Relaxed structures from a DFT study of the gas-phase abstraction Ru(C6H6)(chd) + H → Ru(cyclo[CH2CHCHCHCHCH])(C6H6) + H2; chd: 1,3-cyclohexadiene

They can include metastable forms and fragments. Learned potentials proposed many of the starting structures.

The reactants' complex (12 C, 15 H and 1 Ru atoms, doublet), relaxed in ωB97X-D3(BJ):
28
pbc="F F F"
Ru -0.784 0.323 0.161
C 0.707 -1.061 -2.26
H -0.012 -1.286 -3.054
C 0.281 -1.272 -0.852
H -0.277 -2.197 -0.666
C 1.08 -0.737 0.184
H 1.19 -1.295 1.12
C 2.23 0.185 -0.214
H 2.93 0.306 0.627
H 1.836 1.193 -0.442
C 2.948 -0.332 -1.467
H 3.67 0.421 -1.823
H 3.54 -1.236 -1.225
C 1.949 -0.658 -2.556
H 2.262 -0.559 -3.601
C -2.594 -0.583 1.195
H -3.12 -1.514 0.978
C -2.955 0.613 0.541
H -3.748 0.603 -0.208
C -2.242 1.827 0.799
H -2.512 2.738 0.263
C -1.207 1.855 1.772
H -0.68 2.786 1.988
C -0.82 0.65 2.4
H 0.022 0.643 3.094
C -1.489 -0.57 2.088
H -1.153 -1.502 2.548
H -1.052 0.658 -1.389
